Relaxed point defects in CuInHgTe3 (C2221)

Each is one defect in a periodic cell, named by the atoms that it adds and removes. Nearby atoms may have rearranged, and its site needn't be the most stable one. Unless it was free, the lattice is the bulk crystal's, which may come from another functional.

In in place of one Cu atom (Cu7Hg8In9Te24, charge +2), loosely relaxed in r2SCAN:
48
Lattice="3.1617 9.5824 6.3287 3.1617 -9.5824 6.3287 12.6469 0 0" pbc="T T T"
In 3.241 1.64 1.507
In 12.651 -1.561 1.574
Cu 6.326 -1.475 1.579
In 9.424 1.643 1.65
Te 4.884 -3.042 3.031
Te 11.051 -3.209 3.16
Te 7.707 0.001 3.163
Te 14.157 0.107 3.267
Te 4.883 3.056 3.292
Te 11.182 3.07 3.299
Hg 3.056 4.745 4.624
Hg 6.344 -4.756 4.75
Cu 6.329 1.487 4.746
Hg 9.468 4.825 4.745
In 3.235 -1.641 4.807
In 9.435 -1.51 4.808
Cu 12.586 1.524 4.788
Hg 12.755 -4.842 4.859
Te 4.639 -6.514 6.192
Te 10.931 -6.531 6.198
Te 7.806 3.037 6.182
Te 14.128 3.031 6.198
Te 4.947 0.008 6.332
Te 11.249 0 6.343
Te 4.77 6.373 6.322
Te 7.78 -3.05 6.472
Te 14.122 -3.035 6.479
Te 10.935 6.541 6.461
Hg 12.526 4.666 7.797
Hg 9.488 -4.791 7.906
Hg 15.812 -4.827 7.905
Cu 6.334 -1.474 7.902
Cu 12.645 -1.474 7.912
In 15.816 1.546 7.906
In 9.491 1.582 7.909
Hg 6.456 4.674 8.013
Te 11.2 -3.052 9.344
Te 4.855 -3.035 9.332
Te 7.729 0.002 9.471
Te 14.035 0.009 9.481
Te 4.853 3.036 9.612
Te 11.168 3.044 9.633
In 15.744 -1.643 11.007
In 9.543 -1.51 11.002
Cu 6.393 1.531 11.026
Cu 12.648 1.491 11.059
Te 17.472 0.11 12.542
Te 11.277 -0.001 12.643

In in place of one Hg atom (Cu8Hg7In9Te24, charge +1), loosely relaxed in r2SCAN:
48
Lattice="3.1617 9.5824 6.3287 3.1617 -9.5824 6.3287 12.6469 0 0" pbc="T T T"
In 9.481 1.547 1.549
Cu 6.325 -1.464 1.583
Cu 12.649 -1.499 1.578
In 3.171 1.547 1.618
Te 11.179 -3.05 3.039
Te 4.85 -3.044 3.015
Te 7.734 0.007 3.167
Te 14.037 -0.018 3.172
Te 4.86 3.049 3.293
Te 11.173 3.084 3.276
Hg 12.614 -4.817 4.7
Hg 6.356 -4.71 4.714
In 3.192 -1.566 4.74
Cu 6.323 1.487 4.742
Cu 12.659 1.511 4.728
In 9.494 -1.57 4.751
Hg 3.189 4.77 4.792
Hg 9.444 4.874 4.784
Te 4.635 -6.504 6.22
Te 10.944 -6.539 6.204
Te 7.806 3.036 6.187
Te 14.103 3.05 6.218
Te 8.076 -9.577 6.326
Te 4.926 0.004 6.331
Te 11.269 0.006 6.314
Te 4.633 6.533 6.449
Te 14.126 -3.086 6.452
Te 7.799 -3.037 6.469
Te 10.96 6.539 6.479
Hg 9.481 -4.816 7.91
In 15.809 -4.813 7.913
Cu 6.314 -1.485 7.909
Cu 12.659 -1.491 7.908
In 9.489 1.556 7.91
In 15.81 1.569 7.911
Hg 6.33 4.757 7.883
Hg 12.637 4.755 7.939
Te 4.847 -3.083 9.367
Te 11.173 -3.041 9.352
Te 7.711 0.005 9.501
Te 14.045 0 9.486
Te 4.866 3.049 9.608
Te 11.163 3.037 9.64
In 9.482 -1.57 11.068
In 15.78 -1.565 11.082
Cu 6.317 1.506 11.083
Cu 12.65 1.481 11.075
Te 17.583 -0.014 12.644

Hg in place of one Cu atom (Cu19Hg21In20Te60, charge +1), relaxed in r2SCAN:
120
Lattice="-3.1617 -9.5824 -12.6573 -3.1617 9.5824 -12.6573 12.6469 0 -12.6573" pbc="T T T"
Cu 6.277 1.542 -33.177
Te 7.796 3.07 -31.752
Te 4.922 0 -31.625
Te 7.803 -3.04 -31.506
Cu 6.318 -1.5 -30.054
In 3.154 1.583 -30.054
Te 4.847 -3.054 -28.602
Te 8.006 6.544 -28.625
Te 1.396 0.004 -28.485
Te 7.719 -0.007 -28.486
Te 8.005 -6.508 -28.372
Te 4.852 3.05 -28.344
Hg 6.321 -4.756 -26.887
In 3.16 -1.558 -26.902
Cu 0.007 1.507 -26.907
Cu 6.323 1.482 -26.909
Te 4.605 -6.513 -25.45
Te 7.791 3.028 -25.449
Te 1.469 3.052 -25.44
Te -1.376 0 -25.319
Te 4.927 -0.006 -25.318
Te 1.471 -3.045 -25.196
Te 7.799 -3.047 -25.188
Te 4.621 6.529 -25.195
In -3.1 1.631 -23.775
Hg 6.224 4.681 -23.8
In 6.261 -7.951 -23.695
Hg 3.145 -4.802 -23.727
Hg 9.481 -4.806 -23.736
Cu 0.005 -1.498 -23.732
Cu 6.325 -1.494 -23.737
In 3.15 1.549 -23.742
In 9.482 1.551 -23.734
Hg 0.01 4.782 -23.737
Hg 9.48 8.059 -23.732
Te -1.457 -3.053 -22.273
Te 4.845 -3.045 -22.286
Te 1.694 6.538 -22.273
Te 1.386 -0.004 -22.152
Te 7.715 -0.002 -22.152
Te 7.864 6.366 -22.136
Te 1.688 -6.531 -22.022
Te 8.004 -6.518 -22.022
Te -4.797 0.136 -22.022
Te 4.822 3.02 -22.009
Te -1.449 3.068 -22.012
Cu 3.154 -8.074 -20.56
Hg 6.303 -4.746 -20.562
In 3.159 -1.562 -20.575
In 9.48 -1.561 -20.567
Cu 0.006 1.495 -20.565
Cu 6.324 1.489 -20.566
Hg 3.15 4.819 -20.568
Hg 0.015 -4.774 -20.549
In -3.1 -1.597 -20.518
Hg 9.556 4.746 -20.484
In 6.272 8.055 -20.511
Te -1.695 -6.534 -19.118
Te 4.632 -6.527 -19.113
Te 1.472 3.047 -19.111
Te 7.786 3.031 -19.096
Te -1.369 0.003 -18.965
Te 4.923 -0.004 -18.988
Te 1.476 -3.044 -18.858
Te 7.787 -3.04 -18.86
Te -1.681 6.528 -18.866
Te 4.615 6.523 -18.837
In 0.007 -8.002 -17.414
Hg -3.136 -4.811 -17.404
Hg 3.156 -4.813 -17.405
Hg 9.454 -4.81 -17.406
Cu 0.012 -1.499 -17.389
Cu 6.305 -1.5 -17.401
In -3.166 1.558 -17.405
In 3.16 1.563 -17.405
In 9.488 1.553 -17.401
Hg -0.005 4.762 -17.41
Hg 6.323 4.764 -17.393
Cu 3.156 8.093 -17.397
Te 1.701 6.519 -15.961
Te -1.472 -3.045 -15.943
Te 4.838 -3.05 -15.944
Te 1.401 0.001 -15.815
Te 7.692 0.004 -15.834
Te 1.688 -6.531 -15.693
Te -1.465 3.029 -15.705
Te 4.847 3.042 -15.694
Cu -3.123 -8.034 -14.298
Hg 6.302 -4.775 -14.256
In 9.428 -1.6 -14.291
Hg -3.238 4.75 -14.331
In 0.044 8.056 -14.292
Hg 0.015 -4.749 -14.246
In -3.161 -1.56 -14.237
In 3.16 -1.562 -14.229
Cu 0.002 1.491 -14.234
Cu 6.312 1.492 -14.236
Hg 3.169 4.815 -14.237
Te -1.686 -6.518 -12.789
Te 11.122 0.137 -12.792
Te 1.496 3.025 -12.79
Te -1.393 -0.003 -12.652
Te 4.934 -0.011 -12.651
Te -1.55 6.367 -12.671
Te 1.47 -3.044 -12.522
Cu -0.013 -1.5 -11.062
Cu 6.328 -1.5 -11.076
In 3.171 1.549 -11.065
Hg 0.089 4.687 -11.006
Te -1.484 -3.053 -9.614
Te 1.393 -0.009 -9.493
Te 7.7 0.004 -9.49
Te -1.471 3.022 -9.361
Hg -0.004 -4.76 -7.916
In 3.165 -1.558 -7.911
Cu 0.005 1.48 -7.905
Te -1.394 -0.009 -6.325
Te 4.928 0.001 -6.324
Cu 0.012 -1.499 -4.761
Te 1.4 0.003 -3.184

Cu in place of one Hg atom (Cu21Hg19In20Te60, charge -1), relaxed in r2SCAN:
120
Lattice="-3.1617 -9.5824 -12.6573 -3.1617 9.5824 -12.6573 12.6469 0 -12.6573" pbc="T T T"
Cu 6.291 1.56 -33.274
Te 7.802 3.055 -31.778
Te 4.932 0.031 -31.664
Te 7.799 -3.047 -31.52
Cu 6.308 -1.49 -30.073
In 3.158 1.578 -30.073
Te 4.865 -3.053 -28.587
Te 8.009 6.534 -28.609
Te 1.398 0.008 -28.483
Te 7.718 -0.025 -28.469
Te 4.852 3.049 -28.354
Te 7.998 -6.529 -28.342
In 3.166 -1.557 -26.901
Cu 0 1.502 -26.892
Cu 6.325 1.486 -26.9
Hg 6.377 -4.7 -26.81
Te 4.643 -6.534 -25.448
Te 1.479 3.049 -25.431
Te 7.794 3.049 -25.443
Te -1.418 0.027 -25.304
Te 4.953 -0.03 -25.308
Te 1.471 -3.046 -25.196
Te 4.641 6.535 -25.196
Te 7.945 -3.182 -25.062
Cu 6.394 -1.554 -23.775
In -3.219 1.641 -23.772
In 6.369 -7.943 -23.695
Hg 3.179 -4.816 -23.738
Cu 9.48 -4.801 -23.73
Cu -0.015 -1.492 -23.742
In 3.175 1.549 -23.738
In 9.482 1.554 -23.733
Hg -0.023 4.77 -23.728
Hg 6.32 4.766 -23.73
Cu 9.48 8.094 -23.728
Te -1.478 -3.05 -22.273
Te 4.866 -3.055 -22.279
Te 1.691 6.538 -22.274
Te 8.003 6.537 -22.271
Te 8.155 -6.395 -22.168
Te -4.935 0.022 -22.158
Te 1.39 -0.001 -22.157
Te 7.72 -0.013 -22.153
Te 1.679 -6.534 -22.029
Te 4.845 3.047 -22.02
Te -1.492 3.052 -22.02
Cu 3.159 -8.072 -20.561
Hg -0.004 -4.768 -20.56
Hg 6.411 -4.828 -20.637
In 3.165 -1.575 -20.585
In 9.511 -1.62 -20.611
In -3.173 -1.547 -20.579
Cu -0.007 1.5 -20.573
Cu 6.327 1.494 -20.57
Hg 3.161 4.826 -20.561
Hg 9.481 4.818 -20.566
In 6.318 8.046 -20.567
Te -1.698 -6.536 -19.11
Te 4.647 -6.513 -19.129
Te 7.794 3.049 -19.11
Te 1.468 3.053 -19.114
Te -1.399 -0.002 -18.981
Te 4.924 -0.004 -18.987
Te 1.476 -3.049 -18.86
Te 7.782 -3.048 -18.876
Te -1.707 6.525 -18.887
Te 4.646 6.541 -18.852
In -0.001 -8.008 -17.395
Hg -3.162 -4.813 -17.382
Hg 3.153 -4.835 -17.404
Hg 9.475 -4.809 -17.428
Cu -0.01 -1.508 -17.395
Cu 6.312 -1.504 -17.399
In -3.179 1.564 -17.399
In 3.158 1.566 -17.407
In 9.497 1.562 -17.408
Hg -0.025 4.774 -17.418
Hg 6.338 4.774 -17.387
Cu 3.156 8.089 -17.396
Te -1.471 -3.056 -15.927
Te 4.835 -3.055 -15.943
Te 1.671 6.534 -15.948
Te 1.394 -0.002 -15.823
Te 7.718 -0.004 -15.828
Te 1.672 -6.525 -15.676
Te -1.477 3.045 -15.694
Te 4.849 3.043 -15.694
Cu -3.141 -8.029 -14.192
Hg -0.095 -4.835 -14.174
Hg 6.321 -4.768 -14.245
In -3.194 -1.618 -14.195
In 3.151 -1.571 -14.225
In 9.496 -1.547 -14.236
Cu -0.004 1.49 -14.234
Cu 6.325 1.489 -14.235
Hg -3.163 4.822 -14.244
Hg 3.157 4.819 -14.246
In -0.005 8.045 -14.241
Te 1.47 3.048 -12.784
Te -1.399 -0.018 -12.653
Te -1.845 -6.394 -12.64
Te 4.924 -0.005 -12.648
Te 11.249 0.019 -12.648
Te 1.45 -3.058 -12.536
Te -1.687 6.541 -12.533
Cu 6.338 -1.492 -11.074
In 3.144 1.551 -11.066
Hg -0.006 4.767 -11.076
Cu -0.067 -1.559 -11.04
Te -1.627 -3.182 -9.749
Te 1.369 -0.034 -9.503
Te 7.732 0.032 -9.503
Te -1.475 3.043 -9.365
Hg -0.068 -4.703 -8
In 3.157 -1.559 -7.91
Cu -0.001 1.48 -7.911
Te -1.401 -0.027 -6.34
Te 4.924 0.004 -6.324
Cu 0.014 -1.493 -4.746
Te 1.382 0.03 -3.148

One Cu vacancy (Cu19Hg20In20Te60, charge -1), relaxed in r2SCAN:
119
Lattice="-3.1617 -9.5824 -12.6573 -3.1617 9.5824 -12.6573 12.6469 0 -12.6573" pbc="T T T"
Cu 6.389 1.467 -33.268
Te 7.794 3.05 -31.774
Te 4.937 0.002 -31.662
Te 7.794 -3.045 -31.535
Cu 6.321 -1.492 -30.065
In 3.175 1.564 -30.078
Hg 6.345 4.778 -30.051
Te 4.848 -3.046 -28.602
Te 8.015 6.538 -28.594
Te 1.401 0.014 -28.483
Te 7.71 0.013 -28.476
Te 4.849 3.051 -28.358
Te 8.015 -6.533 -28.35
Hg 6.319 -4.77 -26.897
In 3.16 -1.556 -26.897
Cu -0.003 1.497 -26.891
Cu 6.319 1.515 -26.879
Te 4.631 -6.534 -25.438
Te 1.475 3.055 -25.446
Te 7.794 3.081 -25.438
Te -1.406 0.002 -25.317
Te 4.925 0.004 -25.307
Te 1.474 -3.047 -25.191
Te 7.804 -3.049 -25.192
Te 4.657 6.533 -25.199
In 6.349 -8.048 -23.776
Hg 3.161 -4.817 -23.736
Hg 9.484 -4.84 -23.74
Cu -0.017 -1.501 -23.739
Cu 6.327 -1.496 -23.733
In -3.187 1.533 -23.692
In 3.158 1.578 -23.728
In 9.486 1.598 -23.736
Hg -0.002 4.768 -23.735
Hg 6.383 4.82 -23.661
Te -1.493 -3.051 -22.277
Te 4.851 -3.053 -22.275
Te 1.692 6.538 -22.282
Te 8.056 6.62 -22.322
Te -4.947 -0.067 -22.202
Te 1.391 -0.004 -22.163
Te 7.725 0.009 -22.157
Te 8.018 -6.556 -22.03
Te 1.687 -6.527 -22.018
Te -1.47 3.05 -22.029
Te 4.852 3.059 -22.029
Cu 3.163 -8.082 -20.57
Hg -0.022 -4.754 -20.585
Hg 6.345 -4.781 -20.586
In 3.159 -1.561 -20.575
In 9.483 -1.555 -20.563
In -3.178 -1.519 -20.584
Cu 0 1.491 -20.574
Cu 6.328 1.508 -20.573
Hg 3.165 4.825 -20.569
Hg 9.416 4.865 -20.626
In 6.338 7.986 -20.589
Te -1.689 -6.53 -19.109
Te 4.638 -6.529 -19.117
Te 1.47 3.052 -19.118
Te 7.801 3.061 -19.117
Te -1.387 -0.005 -18.974
Te 4.928 0.001 -18.991
Te 1.477 -3.056 -18.867
Te 7.794 -3.053 -18.862
Te -1.683 6.542 -18.867
Te 4.633 6.544 -18.854
In -0.011 -8.018 -17.394
Hg -3.19 -4.806 -17.422
Hg 3.16 -4.825 -17.408
Cu 0.006 -1.509 -17.398
Cu 6.309 -1.504 -17.401
In -3.16 1.573 -17.406
In 3.161 1.57 -17.409
In 9.482 1.577 -17.402
Hg -0.002 4.77 -17.403
Hg 6.32 4.77 -17.406
Cu 3.161 8.105 -17.402
Te 1.692 6.539 -15.955
Te -1.479 -3.059 -15.946
Te 4.843 -3.061 -15.941
Te 1.398 0 -15.823
Te 7.712 -0.002 -15.837
Te 1.687 -6.533 -15.694
Te 4.85 3.045 -15.694
Te -1.479 3.057 -15.691
Cu -3.221 -8.12 -14.211
Hg -0.022 -4.784 -14.228
Hg 6.344 -4.757 -14.226
In -3.161 -1.552 -14.247
In 3.162 -1.561 -14.236
In 9.503 -1.516 -14.232
Cu 0.006 1.509 -14.241
Cu 6.326 1.488 -14.238
Hg 3.156 4.82 -14.244
Hg -3.098 4.867 -14.19
In -0.012 7.985 -14.225
Te -1.694 -6.561 -12.785
Te 1.467 3.065 -12.778
Te -1.395 0.007 -12.655
Te 11.271 -0.066 -12.614
Te 4.929 -0.003 -12.649
Te 1.466 -3.049 -12.535
Te -1.742 6.628 -12.496
Hg -0.069 4.829 -11.155
Cu -0.011 -1.498 -11.066
Cu 6.343 -1.5 -11.084
In 3.162 1.582 -11.079
Te -1.485 -3.056 -9.615
Te 1.392 0.01 -9.499
Te 7.728 0.004 -9.495
Te -1.472 3.081 -9.373
Hg 0.006 -4.769 -7.911
In 3.164 -1.553 -7.92
Cu -0.006 1.514 -7.918
Te -1.392 0.008 -6.327
Te 4.924 0.009 -6.328
Cu 0.005 -1.492 -4.743
Te 1.392 0.002 -3.152
